Relaxed structures from a DFT study of an adlayer of NO on Si-terminated ZrSi2(021) (axes c < a < b)

They can include metastable forms and reference structures, such as a clean host or a free molecule. Learned potentials proposed many of the starting structures, and made any amorphous part.

A slab (N4O4Si36Zr18), relaxed in rev-vdW-DF2 with the first 30 atoms held:
62
Lattice="9.9472 0 0 -3.7619 9.2084 0 0 0 25" pbc="T T F"
Si 2.498 0.55 6
Si 4.559 3.619 6
Si 6.621 6.689 6
Si 7.399 1.712 6.352
Si -0.487 4.781 6.352
Si 1.575 7.851 6.352
Zr 9.669 0.187 7.045
Zr 1.783 3.256 7.045
Zr 3.845 6.326 7.045
Zr 4.782 1.242 7.301
Zr 6.844 4.311 7.301
Zr -1.041 7.381 7.301
Si -0.833 2.787 7.994
Si 1.229 5.856 7.994
Si 3.291 8.926 7.994
Si 2.007 0.879 8.345
Si 4.068 3.949 8.345
Si 6.13 7.018 8.345
Si 5.917 2.707 9.291
Si -1.969 5.777 9.291
Si 0.093 8.846 9.291
Si 8.756 0.8 9.642
Si 0.871 3.869 9.642
Si 2.932 6.939 9.642
Zr 3.141 2.345 10.335
Zr 5.202 5.414 10.335
Zr -2.683 8.484 10.335
Zr 6.14 0.33 10.591
Zr 8.202 3.4 10.591
Zr 0.316 6.469 10.591
Si 2.572 4.955 11.308
Si 4.641 8.029 11.311
Si 0.524 1.863 11.438
Si 5.401 3.079 11.594
Si -2.376 6.07 11.59
Si -0.358 9.144 11.711
Si 7.167 1.867 12.597
Si -0.602 4.761 12.58
Si 1.472 7.981 12.699
Si 2.241 3.013 12.924
Si 4.264 6.093 12.862
Si -3.578 9.016 12.942
Zr 6.616 4.546 13.535
Zr 4.524 1.608 13.639
Zr -1.245 7.275 13.749
Zr 1.556 5.565 13.968
Zr 3.746 8.746 13.951
Zr -0.529 2.315 14.184
Si 1.975 0.865 14.406
Si 4.118 4.354 14.783
N 7.152 6.337 14.931
Si 5.402 6.605 15.049
N -0.117 6.026 15.149
O 3.308 0.089 15.239
Si 6.807 2.375 15.178
N 7.946 1.131 15.3
O 7.908 3.74 15.334
O 0.961 1.635 15.419
O 4.051 2.632 15.641
N 5.223 1.825 15.868
Si 1.16 9.168 15.931
Si -1.56 5.501 16.029

A slab (N4O4Si36Zr18), relaxed in rev-vdW-DF2 with the first 30 atoms held:
62
Lattice="9.9472 0 0 -3.7619 9.2084 0 0 0 25" pbc="T T F"
Si 2.498 0.55 6
Si 4.559 3.619 6
Si 6.621 6.689 6
Si 7.399 1.712 6.352
Si -0.487 4.781 6.352
Si 1.575 7.851 6.352
Zr 9.669 0.187 7.045
Zr 1.783 3.256 7.045
Zr 3.845 6.326 7.045
Zr 4.782 1.242 7.301
Zr 6.844 4.311 7.301
Zr -1.041 7.381 7.301
Si -0.833 2.787 7.994
Si 1.229 5.856 7.994
Si 3.291 8.926 7.994
Si 2.007 0.879 8.345
Si 4.068 3.949 8.345
Si 6.13 7.018 8.345
Si 5.917 2.707 9.291
Si -1.969 5.777 9.291
Si 0.093 8.846 9.291
Si 8.756 0.8 9.642
Si 0.871 3.869 9.642
Si 2.932 6.939 9.642
Zr 3.141 2.345 10.335
Zr 5.202 5.414 10.335
Zr -2.683 8.484 10.335
Zr 6.14 0.33 10.591
Zr 8.202 3.4 10.591
Zr 0.316 6.469 10.591
Si 0.52 1.87 11.303
Si 2.595 4.994 11.323
Si 4.646 8.009 11.309
Si 5.422 3.057 11.624
Si -2.409 6.083 11.622
Si -0.411 9.166 11.656
Si 7.219 1.806 12.575
Si 1.415 7.999 12.614
Si -0.585 4.877 12.661
Si 4.303 6 12.945
Si -3.571 9.094 12.902
Si 2.249 3.076 13.06
Zr 4.56 1.444 13.565
Zr 6.641 4.469 13.567
Zr -1.316 7.447 13.745
Zr -0.488 2.358 13.968
Zr 3.765 8.634 14.001
Zr 1.771 5.788 14.141
Si 1.94 0.949 14.363
Si 3.947 4.046 14.524
N 6.948 6.262 14.854
Si 6.747 2.118 15.012
Si -0.727 4.874 15.053
Si 0.953 8.453 15.055
Si 5.961 7.676 15.232
N 8.182 1.108 15.372
N 2.442 7.523 15.432
O -1.737 6.204 15.632
N -1.728 8.879 15.584
O -0.624 1.639 15.949
O 2.467 6.282 16.059
O -2.985 8.551 16.252

A slab (N4O4Si36Zr18), relaxed in rev-vdW-DF2 with the first 30 atoms held:
62
Lattice="9.9472 0 0 -3.7619 9.2084 0 0 0 25" pbc="T T F"
Si 2.498 0.55 6
Si 4.559 3.619 6
Si 6.621 6.689 6
Si 7.399 1.712 6.352
Si -0.487 4.781 6.352
Si 1.575 7.851 6.352
Zr 9.669 0.187 7.045
Zr 1.783 3.256 7.045
Zr 3.845 6.326 7.045
Zr 4.782 1.242 7.301
Zr 6.844 4.311 7.301
Zr -1.041 7.381 7.301
Si -0.833 2.787 7.994
Si 1.229 5.856 7.994
Si 3.291 8.926 7.994
Si 2.007 0.879 8.345
Si 4.068 3.949 8.345
Si 6.13 7.018 8.345
Si 5.917 2.707 9.291
Si -1.969 5.777 9.291
Si 0.093 8.846 9.291
Si 8.756 0.8 9.642
Si 0.871 3.869 9.642
Si 2.932 6.939 9.642
Zr 3.141 2.345 10.335
Zr 5.202 5.414 10.335
Zr -2.683 8.484 10.335
Zr 6.14 0.33 10.591
Zr 8.202 3.4 10.591
Zr 0.316 6.469 10.591
Si 2.565 4.933 11.324
Si 4.652 8.029 11.302
Si 0.514 1.864 11.397
Si 5.476 3.061 11.605
Si -2.397 6.051 11.621
Si -0.438 9.173 11.62
Si 7.217 1.808 12.66
Si -0.607 4.815 12.695
Si 1.338 8.028 12.655
Si 4.27 6.034 12.834
Si -3.624 9.04 12.917
Si 2.15 2.953 13.033
Zr 4.466 1.509 13.462
Zr 6.669 4.444 13.726
Zr -1.341 7.582 13.682
Zr 3.712 8.586 13.935
Zr 1.731 5.723 14.062
Zr -0.517 2.204 14.283
Si 4.071 4.287 14.555
Si 2.053 0.995 14.665
N 7.015 6.463 14.831
Si -0.73 4.886 15.1
Si 5.238 6.524 15.114
Si 6.488 2.068 15.249
Si 0.745 8.409 15.172
N 2.309 7.544 15.311
N 7.897 0.96 15.39
N 4.918 0.948 15.646
O 3.7 1.74 15.578
O 7.558 5.281 15.633
O 2.314 6.333 16.009
O 9.033 1.388 16.129

A slab (N6O6Si36Zr18), relaxed in rev-vdW-DF2 with the first 30 atoms held:
66
Lattice="9.9472 0 0 -3.7619 9.2084 0 0 0 25" pbc="T T F"
Si 2.498 0.55 6
Si 4.559 3.619 6
Si 6.621 6.689 6
Si 7.399 1.712 6.352
Si -0.487 4.781 6.352
Si 1.575 7.851 6.352
Zr 9.669 0.187 7.045
Zr 1.783 3.256 7.045
Zr 3.845 6.326 7.045
Zr 4.782 1.242 7.301
Zr 6.844 4.311 7.301
Zr -1.041 7.381 7.301
Si -0.833 2.787 7.994
Si 1.229 5.856 7.994
Si 3.291 8.926 7.994
Si 2.007 0.879 8.345
Si 4.068 3.949 8.345
Si 6.13 7.018 8.345
Si 5.917 2.707 9.291
Si -1.969 5.777 9.291
Si 0.093 8.846 9.291
Si 8.756 0.8 9.642
Si 0.871 3.869 9.642
Si 2.932 6.939 9.642
Zr 3.141 2.345 10.335
Zr 5.202 5.414 10.335
Zr -2.683 8.484 10.335
Zr 6.14 0.33 10.591
Zr 8.202 3.4 10.591
Zr 0.316 6.469 10.591
Si 0.469 1.817 11.245
Si 2.604 4.994 11.286
Si 4.682 8.051 11.343
Si 5.481 3 11.602
Si -0.405 9.153 11.613
Si -2.327 6.073 11.66
Si 1.395 8.041 12.685
Si 7.349 1.855 12.764
Si -0.634 4.389 12.783
Si 4.335 6.068 12.869
Si -3.582 9.109 12.98
Si 1.897 2.636 13.059
Zr 4.399 1.49 13.499
Zr 6.539 4.476 13.595
N 0.715 3.767 13.764
Zr -1.253 7.647 13.775
Zr 3.744 8.604 13.96
Zr 1.839 5.779 14.181
Si 3.894 4.033 14.286
Si 2.017 0.839 14.875
Zr -0.482 2.143 15.032
O -0.057 6.173 15.11
N 7.316 6.188 15.077
Si -1.287 5.107 15.201
Si 6.27 2.077 15.255
Si 5.619 6.494 15.346
Si 0.791 8.491 15.344
N 2.341 7.619 15.367
N 7.68 1.083 15.536
N 5.167 4.641 15.458
O 3.587 1.749 15.656
N 4.854 1.032 15.775
O 6.232 3.718 15.888
O 2.645 6.374 15.988
O -0.968 3.816 16.11
O 8.663 1.01 16.553

A slab (N6O6Si36Zr18), relaxed in rev-vdW-DF2 with the first 30 atoms held:
66
Lattice="9.9472 0 0 -3.7619 9.2084 0 0 0 25" pbc="T T F"
Si 2.498 0.55 6
Si 4.559 3.619 6
Si 6.621 6.689 6
Si 7.399 1.712 6.352
Si -0.487 4.781 6.352
Si 1.575 7.851 6.352
Zr 9.669 0.187 7.045
Zr 1.783 3.256 7.045
Zr 3.845 6.326 7.045
Zr 4.782 1.242 7.301
Zr 6.844 4.311 7.301
Zr -1.041 7.381 7.301
Si -0.833 2.787 7.994
Si 1.229 5.856 7.994
Si 3.291 8.926 7.994
Si 2.007 0.879 8.345
Si 4.068 3.949 8.345
Si 6.13 7.018 8.345
Si 5.917 2.707 9.291
Si -1.969 5.777 9.291
Si 0.093 8.846 9.291
Si 8.756 0.8 9.642
Si 0.871 3.869 9.642
Si 2.932 6.939 9.642
Zr 3.141 2.345 10.335
Zr 5.202 5.414 10.335
Zr -2.683 8.484 10.335
Zr 6.14 0.33 10.591
Zr 8.202 3.4 10.591
Zr 0.316 6.469 10.591
Si 4.69 8.043 11.247
Si 0.48 1.854 11.297
Si 2.585 4.974 11.252
Si -0.399 9.187 11.62
Si 5.472 3.067 11.667
Si -2.416 6.063 11.657
Si -0.468 4.639 12.583
Si 1.442 7.979 12.579
Si 7.197 1.79 12.684
Si 4.152 6.069 12.819
Si -3.605 8.923 12.91
Si 2.134 2.974 12.97
Zr 4.486 1.39 13.535
Zr -1.219 7.5 13.628
Zr 6.927 4.4 13.783
Zr 1.609 5.604 13.871
Zr 3.765 8.606 13.851
N 4.976 5.217 14.249
N 1.463 1.97 14.351
Zr -0.626 2.13 14.415
N -0.801 4.382 14.402
Si 3.823 3.933 14.656
N 7.26 6.391 14.866
Si 5.512 6.824 14.948
Si 2.203 0.569 15.009
Si 1.401 8.248 15.079
O 0.285 6.985 15.272
Si 6.381 1.843 15.354
N 7.834 0.884 15.482
O 2.629 4.715 15.457
O 6.611 3.387 15.734
N 4.918 0.729 15.764
O 3.591 1.38 15.805
O 9.01 1.3 16.219
Si -0.752 5.027 16.163
O -2.145 5.979 16.195

A slab (N6O6Si36Zr18), relaxed in rev-vdW-DF2 with the first 30 atoms held:
66
Lattice="9.9472 0 0 -3.7619 9.2084 0 0 0 25" pbc="T T F"
Si 2.498 0.55 6
Si 4.559 3.619 6
Si 6.621 6.689 6
Si 7.399 1.712 6.352
Si -0.487 4.781 6.352
Si 1.575 7.851 6.352
Zr 9.669 0.187 7.045
Zr 1.783 3.256 7.045
Zr 3.845 6.326 7.045
Zr 4.782 1.242 7.301
Zr 6.844 4.311 7.301
Zr -1.041 7.381 7.301
Si -0.833 2.787 7.994
Si 1.229 5.856 7.994
Si 3.291 8.926 7.994
Si 2.007 0.879 8.345
Si 4.068 3.949 8.345
Si 6.13 7.018 8.345
Si 5.917 2.707 9.291
Si -1.969 5.777 9.291
Si 0.093 8.846 9.291
Si 8.756 0.8 9.642
Si 0.871 3.869 9.642
Si 2.932 6.939 9.642
Zr 3.141 2.345 10.335
Zr 5.202 5.414 10.335
Zr -2.683 8.484 10.335
Zr 6.14 0.33 10.591
Zr 8.202 3.4 10.591
Zr 0.316 6.469 10.591
Si 0.485 1.857 11.256
Si 2.598 4.977 11.396
Si 4.643 8.006 11.352
Si 5.451 3.043 11.583
Si -2.421 6.078 11.679
Si -0.401 9.133 11.678
Si 7.147 1.809 12.624
Si 1.429 7.96 12.628
Si -0.605 4.92 12.654
Si 2.063 2.958 12.784
Si 4.359 6.061 12.866
Si -3.535 9.143 12.858
Zr 4.509 1.514 13.563
Zr -0.557 2.464 13.745
Zr 6.377 4.284 13.926
Zr -1.149 7.467 13.954
Zr 3.872 8.589 14.058
Zr 1.88 5.755 14.159
N 4.648 3.37 14.552
N 6.997 6.175 14.84
Si 2.99 3.446 14.955
Si 1.338 1.041 15.084
Si -0.534 4.872 15.055
N 5.914 0.669 15.199
N 8.556 1.082 15.44
Si 6.089 7.602 15.4
Si 1.224 8.383 15.36
Si 7.029 1.909 15.49
O -1.678 6.076 15.617
N 2.714 7.401 15.551
N -2.348 8.617 15.56
O 2.574 1.956 15.716
O -0.13 1.702 15.847
O 6.922 3.427 15.921
O 2.75 6.081 15.996
O -3.061 8.086 16.826

A slab (N6O6Si36Zr18), relaxed in rev-vdW-DF2 with the first 30 atoms held:
66
Lattice="9.9472 0 0 -3.7619 9.2084 0 0 0 25" pbc="T T F"
Si 2.498 0.55 6
Si 4.559 3.619 6
Si 6.621 6.689 6
Si 7.399 1.712 6.352
Si -0.487 4.781 6.352
Si 1.575 7.851 6.352
Zr 9.669 0.187 7.045
Zr 1.783 3.256 7.045
Zr 3.845 6.326 7.045
Zr 4.782 1.242 7.301
Zr 6.844 4.311 7.301
Zr -1.041 7.381 7.301
Si -0.833 2.787 7.994
Si 1.229 5.856 7.994
Si 3.291 8.926 7.994
Si 2.007 0.879 8.345
Si 4.068 3.949 8.345
Si 6.13 7.018 8.345
Si 5.917 2.707 9.291
Si -1.969 5.777 9.291
Si 0.093 8.846 9.291
Si 8.756 0.8 9.642
Si 0.871 3.869 9.642
Si 2.932 6.939 9.642
Zr 3.141 2.345 10.335
Zr 5.202 5.414 10.335
Zr -2.683 8.484 10.335
Zr 6.14 0.33 10.591
Zr 8.202 3.4 10.591
Zr 0.316 6.469 10.591
Si 0.497 1.89 11.326
Si 2.619 4.992 11.254
Si 4.657 8.05 11.295
Si 5.478 3.082 11.64
Si -2.389 6.028 11.638
Si -0.397 9.151 11.567
Si 1.399 8.008 12.631
Si -0.582 4.625 12.685
Si 7.221 1.878 12.754
Si 4.258 6.059 12.908
Si -3.655 9.022 12.935
Si 2.003 2.894 13.035
Zr 4.455 1.439 13.427
Zr -1.23 7.561 13.63
Zr 6.521 4.638 13.813
Zr 1.697 5.6 13.775
Zr 3.694 8.653 13.9
Si 3.887 4.069 14.354
Si 2.057 0.925 14.49
N 7.115 6.553 14.783
Zr -0.766 2.107 14.916
N 0.009 6.263 14.993
Si 5.909 7.794 15.209
Si 1.312 8.384 15.199
Si 6.024 2.133 15.385
Si -0.928 4.825 15.437
N 7.417 1.11 15.596
O 3.43 1.491 15.597
N 5.075 4.576 15.559
N 4.728 0.88 15.662
N 0.784 0.974 15.672
O -0.147 7.579 15.722
O 7.495 5.474 15.801
O -3.156 8.865 16.229
O 5.715 3.482 16.322
O 8.339 1.48 16.63

A slab (N7O7Si36Zr18), relaxed in rev-vdW-DF2 with the first 30 atoms held:
68
Lattice="9.9472 0 0 -3.7619 9.2084 0 0 0 25" pbc="T T F"
Si 2.498 0.55 6
Si 4.559 3.619 6
Si 6.621 6.689 6
Si 7.399 1.712 6.352
Si -0.487 4.781 6.352
Si 1.575 7.851 6.352
Zr 9.669 0.187 7.045
Zr 1.783 3.256 7.045
Zr 3.845 6.326 7.045
Zr 4.782 1.242 7.301
Zr 6.844 4.311 7.301
Zr -1.041 7.381 7.301
Si -0.833 2.787 7.994
Si 1.229 5.856 7.994
Si 3.291 8.926 7.994
Si 2.007 0.879 8.345
Si 4.068 3.949 8.345
Si 6.13 7.018 8.345
Si 5.917 2.707 9.291
Si -1.969 5.777 9.291
Si 0.093 8.846 9.291
Si 8.756 0.8 9.642
Si 0.871 3.869 9.642
Si 2.932 6.939 9.642
Zr 3.141 2.345 10.335
Zr 5.202 5.414 10.335
Zr -2.683 8.484 10.335
Zr 6.14 0.33 10.591
Zr 8.202 3.4 10.591
Zr 0.316 6.469 10.591
Si 0.505 1.867 11.299
Si 2.587 4.991 11.379
Si 4.636 8.033 11.394
Si -2.428 5.997 11.601
Si -0.412 9.145 11.618
Si 5.481 3.043 11.671
Si 1.421 8.008 12.536
Si 7.279 1.891 12.747
Si -0.659 4.817 12.75
Si 2.253 2.956 12.802
Si -3.621 9.14 12.838
Si 4.237 6.114 12.907
Zr 4.502 1.371 13.603
Zr -1.374 7.385 13.689
Zr 6.442 4.629 13.936
Zr -0.134 2.413 14.014
Zr 3.54 8.733 14.008
Zr 1.741 5.892 14.156
N 6.71 6.674 14.382
Si 3.208 3.726 14.827
N -0.481 9.07 14.917
N 4.875 3.135 15.062
Si 5.937 7.986 15.194
Si -0.963 4.614 15.335
N -0.298 6.271 15.294
N 2.175 7.663 15.401
N 1.283 1.987 15.583
O 7.42 4.399 15.737
Si 2.117 0.541 16.049
O 2.111 3.142 15.977
O 2.582 6.398 15.977
Si 0.641 8.242 16.025
O -2.874 8.662 16.229
Si 5.816 1.433 16.438
O 5.164 2.992 16.527
O -0.16 6.921 16.642
N 4.56 0.387 17.123
O 3.162 0.828 17.358

A slab (N7O7Si36Zr18), relaxed in rev-vdW-DF2 with the first 30 atoms held:
68
Lattice="9.9472 0 0 -3.7619 9.2084 0 0 0 25" pbc="T T F"
Si 2.498 0.55 6
Si 4.559 3.619 6
Si 6.621 6.689 6
Si 7.399 1.712 6.352
Si -0.487 4.781 6.352
Si 1.575 7.851 6.352
Zr 9.669 0.187 7.045
Zr 1.783 3.256 7.045
Zr 3.845 6.326 7.045
Zr 4.782 1.242 7.301
Zr 6.844 4.311 7.301
Zr -1.041 7.381 7.301
Si -0.833 2.787 7.994
Si 1.229 5.856 7.994
Si 3.291 8.926 7.994
Si 2.007 0.879 8.345
Si 4.068 3.949 8.345
Si 6.13 7.018 8.345
Si 5.917 2.707 9.291
Si -1.969 5.777 9.291
Si 0.093 8.846 9.291
Si 8.756 0.8 9.642
Si 0.871 3.869 9.642
Si 2.932 6.939 9.642
Zr 3.141 2.345 10.335
Zr 5.202 5.414 10.335
Zr -2.683 8.484 10.335
Zr 6.14 0.33 10.591
Zr 8.202 3.4 10.591
Zr 0.316 6.469 10.591
Si 0.504 1.876 11.258
Si 2.557 4.939 11.319
Si 4.653 8.037 11.297
Si 5.443 2.989 11.598
Si -0.368 9.087 11.617
Si -2.508 6.159 11.674
Si 7.29 1.838 12.585
Si -0.727 5.006 12.599
Si 1.336 7.917 12.767
Si -3.631 9.196 12.773
Si 2.248 3.005 12.893
Si 4.361 6.043 13.015
Zr 6.579 4.35 13.642
Zr 4.543 1.293 13.7
Zr -0.431 2.636 13.818
Zr 3.821 8.705 13.911
Zr 1.512 5.491 14.021
Zr -1.33 7.769 14.103
Si 3.83 4.092 14.444
N 2.769 0.677 14.516
N 5.138 3.053 14.841
Si 1.139 0.944 14.924
N 7.478 5.997 14.958
N 6.188 0.707 15.117
Si -1.029 5.019 15.071
N 0.436 4.034 15.291
N 5.434 8.288 15.345
Si 7.409 2.012 15.412
Si 5.188 6.58 15.388
N 3.035 5.051 15.613
O -3.122 8.623 15.613
O 6.275 3.292 15.744
Si 1.183 7.471 15.741
O 2.471 8.658 15.881
O -0.331 7.913 16.009
O 6.554 5.949 16.107
O 3.823 6.118 16.224
O -0.504 4.523 16.556

A slab (N7O7Si36Zr18), relaxed in rev-vdW-DF2 with the first 30 atoms held:
68
Lattice="9.9472 0 0 -3.7619 9.2084 0 0 0 25" pbc="T T F"
Si 2.498 0.55 6
Si 4.559 3.619 6
Si 6.621 6.689 6
Si 7.399 1.712 6.352
Si -0.487 4.781 6.352
Si 1.575 7.851 6.352
Zr 9.669 0.187 7.045
Zr 1.783 3.256 7.045
Zr 3.845 6.326 7.045
Zr 4.782 1.242 7.301
Zr 6.844 4.311 7.301
Zr -1.041 7.381 7.301
Si -0.833 2.787 7.994
Si 1.229 5.856 7.994
Si 3.291 8.926 7.994
Si 2.007 0.879 8.345
Si 4.068 3.949 8.345
Si 6.13 7.018 8.345
Si 5.917 2.707 9.291
Si -1.969 5.777 9.291
Si 0.093 8.846 9.291
Si 8.756 0.8 9.642
Si 0.871 3.869 9.642
Si 2.932 6.939 9.642
Zr 3.141 2.345 10.335
Zr 5.202 5.414 10.335
Zr -2.683 8.484 10.335
Zr 6.14 0.33 10.591
Zr 8.202 3.4 10.591
Zr 0.316 6.469 10.591
Si 0.521 1.858 11.342
Si 2.587 4.959 11.264
Si 4.602 8.013 11.291
Si -2.334 6.086 11.596
Si 5.454 3.138 11.657
Si -0.451 9.108 11.676
Si 7.204 1.914 12.643
Si -0.645 4.836 12.685
Si 1.369 7.978 12.701
Si 2.171 2.933 12.77
Si 4.162 6.012 12.915
Si 6.276 8.818 12.923
Zr 4.534 1.423 13.455
Zr 6.613 5.05 13.91
Zr 1.7 5.466 13.859
N 6.653 7.285 13.857
Zr 3.649 8.784 13.858
Zr -1.12 7.502 14.108
Zr -0.407 2.509 14.313
Si 3.892 3.851 14.519
N 1.694 0.019 15.073
Si 2.595 1.473 15.341
N 7.819 1.464 15.254
Si 6.227 2.178 15.255
Si 5.772 7.913 15.288
N 5.149 4.709 15.428
Si 1.573 8.565 15.448
N 1.503 2.825 15.528
O 2.37 4.021 15.505
O -2.072 5.96 15.504
N 0.497 6.254 15.487
Si -0.751 4.977 15.602
N 4.958 1.028 15.903
O 6.244 3.758 15.889
O 0.166 7.643 15.923
O 8.924 1.652 16.104
O -2.983 8.704 16.152
O 3.748 1.452 16.625

A slab (N7O7Si36Zr18), relaxed in rev-vdW-DF2 with the first 30 atoms held:
68
Lattice="9.9472 0 0 -3.7619 9.2084 0 0 0 25" pbc="T T F"
Si 2.498 0.55 6
Si 4.559 3.619 6
Si 6.621 6.689 6
Si 7.399 1.712 6.352
Si -0.487 4.781 6.352
Si 1.575 7.851 6.352
Zr 9.669 0.187 7.045
Zr 1.783 3.256 7.045
Zr 3.845 6.326 7.045
Zr 4.782 1.242 7.301
Zr 6.844 4.311 7.301
Zr -1.041 7.381 7.301
Si -0.833 2.787 7.994
Si 1.229 5.856 7.994
Si 3.291 8.926 7.994
Si 2.007 0.879 8.345
Si 4.068 3.949 8.345
Si 6.13 7.018 8.345
Si 5.917 2.707 9.291
Si -1.969 5.777 9.291
Si 0.093 8.846 9.291
Si 8.756 0.8 9.642
Si 0.871 3.869 9.642
Si 2.932 6.939 9.642
Zr 3.141 2.345 10.335
Zr 5.202 5.414 10.335
Zr -2.683 8.484 10.335
Zr 6.14 0.33 10.591
Zr 8.202 3.4 10.591
Zr 0.316 6.469 10.591
Si 0.47 1.857 11.227
Si 2.607 5.007 11.276
Si 4.653 8.027 11.285
Si 5.415 3.057 11.591
Si -2.305 5.975 11.62
Si -0.329 9.15 11.621
Si 7.163 1.808 12.532
Si 1.545 7.916 12.67
Si 0.51 4.77 12.778
Si -3.64 8.936 12.841
Si 4.165 5.939 12.96
Si 1.983 2.804 13.086
Zr 4.445 1.537 13.562
Zr -1.05 7.377 13.571
Zr 6.529 4.446 13.707
Zr 3.909 8.594 14.037
Zr 9.006 2.19 14.317
N 0.096 5.451 14.321
N 1.138 1.795 14.353
Si 3.685 4.095 14.487
N 7.375 6.24 14.849
Si 2.034 0.425 14.879
N 5.169 3.261 14.902
O 8.036 3.828 15.097
Si 6.497 7.753 15.103
Si 1.05 8.434 15.115
N 7.165 1.252 15.153
N 2.493 7.555 15.525
Si -1.24 5.292 15.63
O 8.411 0.72 15.72
O 3.313 1.345 15.71
O 2.708 4.473 15.742
N 4.686 0.842 15.764
O -0.171 7.56 15.76
Si 5.907 2.155 16.147
Zr 1.346 5.828 16.192
O 2.488 7.276 16.962
O 6.225 2.674 17.552

A slab (N7O7Si36Zr18), relaxed in rev-vdW-DF2 with the first 30 atoms held:
68
Lattice="9.9472 0 0 -3.7619 9.2084 0 0 0 25" pbc="T T F"
Si 2.498 0.55 6
Si 4.559 3.619 6
Si 6.621 6.689 6
Si 7.399 1.712 6.352
Si -0.487 4.781 6.352
Si 1.575 7.851 6.352
Zr 9.669 0.187 7.045
Zr 1.783 3.256 7.045
Zr 3.845 6.326 7.045
Zr 4.782 1.242 7.301
Zr 6.844 4.311 7.301
Zr -1.041 7.381 7.301
Si -0.833 2.787 7.994
Si 1.229 5.856 7.994
Si 3.291 8.926 7.994
Si 2.007 0.879 8.345
Si 4.068 3.949 8.345
Si 6.13 7.018 8.345
Si 5.917 2.707 9.291
Si -1.969 5.777 9.291
Si 0.093 8.846 9.291
Si 8.756 0.8 9.642
Si 0.871 3.869 9.642
Si 2.932 6.939 9.642
Zr 3.141 2.345 10.335
Zr 5.202 5.414 10.335
Zr -2.683 8.484 10.335
Zr 6.14 0.33 10.591
Zr 8.202 3.4 10.591
Zr 0.316 6.469 10.591
Si 2.611 5.014 11.237
Si 0.474 1.861 11.358
Si 4.676 8.053 11.354
Si 5.494 3.054 11.646
Si -2.348 6.043 11.639
Si -0.406 9.143 11.563
Si 1.406 8.001 12.633
Si -0.555 4.626 12.687
Si 7.292 1.899 12.804
Si 2.057 3.001 12.828
Si 4.272 6.018 12.949
Si -3.65 9.07 12.988
Zr 4.475 1.352 13.407
Zr -1.216 7.604 13.658
Zr 6.573 4.631 13.76
Zr 1.722 5.604 13.763
Zr 3.666 8.657 13.926
Si 3.841 3.834 14.439
N 1.5 2.704 14.625
N 7.122 6.555 14.751
N -0.016 6.246 14.932
Si 2.245 1.073 15.146
Zr -0.703 1.986 15.242
Si 5.854 7.712 15.227
O 2.232 3.855 15.302
Si 1.36 8.382 15.305
Si 5.923 2.068 15.433
N 5.077 4.569 15.415
Si -0.929 4.793 15.375
N 7.352 1.096 15.636
O 7.49 5.463 15.729
O -0.117 7.54 15.723
N 4.682 0.828 15.791
N 0.762 0.725 15.979
O 5.761 3.506 16.262
O 3.408 1.183 16.39
O -3.228 8.603 16.406
O 8.193 1.28 16.786

A slab (N8O8Si36Zr18), relaxed in rev-vdW-DF2 with the first 30 atoms held:
70
Lattice="9.9472 0 0 -3.7619 9.2084 0 0 0 25" pbc="T T F"
Si 2.498 0.55 6
Si 4.559 3.619 6
Si 6.621 6.689 6
Si 7.399 1.712 6.352
Si -0.487 4.781 6.352
Si 1.575 7.851 6.352
Zr 9.669 0.187 7.045
Zr 1.783 3.256 7.045
Zr 3.845 6.326 7.045
Zr 4.782 1.242 7.301
Zr 6.844 4.311 7.301
Zr -1.041 7.381 7.301
Si -0.833 2.787 7.994
Si 1.229 5.856 7.994
Si 3.291 8.926 7.994
Si 2.007 0.879 8.345
Si 4.068 3.949 8.345
Si 6.13 7.018 8.345
Si 5.917 2.707 9.291
Si -1.969 5.777 9.291
Si 0.093 8.846 9.291
Si 8.756 0.8 9.642
Si 0.871 3.869 9.642
Si 2.932 6.939 9.642
Zr 3.141 2.345 10.335
Zr 5.202 5.414 10.335
Zr -2.683 8.484 10.335
Zr 6.14 0.33 10.591
Zr 8.202 3.4 10.591
Zr 0.316 6.469 10.591
Si 2.595 4.969 11.323
Si 4.666 8.009 11.304
Si 0.508 1.871 11.383
Si 5.411 3.078 11.646
Si -2.378 6.039 11.638
Si -0.405 9.129 11.581
Si 1.428 7.983 12.601
Si 7.155 1.873 12.675
Si -0.592 4.842 12.742
Si 2.2 3.02 12.781
Si 4.3 6.025 12.864
Si -3.664 9.082 12.876
Zr 4.491 1.309 13.45
Zr -1.257 7.644 13.689
Zr 6.468 4.563 13.889
Zr 3.746 8.688 13.86
Zr 1.841 5.674 14.141
Zr -0.481 2.454 14.318
N 6.961 6.547 14.604
Si 3.766 3.56 14.7
N -0.06 6.458 15.188
N 2.491 7.518 15.191
N 7.809 1.292 15.264
Si 6.184 1.922 15.34
Si 5.829 7.735 15.264
N -1.964 8.919 15.31
Si 2.614 1.231 15.392
N 1.454 2.558 15.455
N 5.044 4.454 15.507
Si -0.942 4.949 15.462
Si 0.953 8.332 15.458
O 2.238 3.773 15.611
O 7.424 5.57 15.691
O 2.755 6.326 15.879
O 6.085 3.47 16
N 5.008 0.768 16.07
O 8.913 1.556 16.096
O -3.046 8.64 16.205
O 0.134 7.29 16.476
O 3.777 1.306 16.681
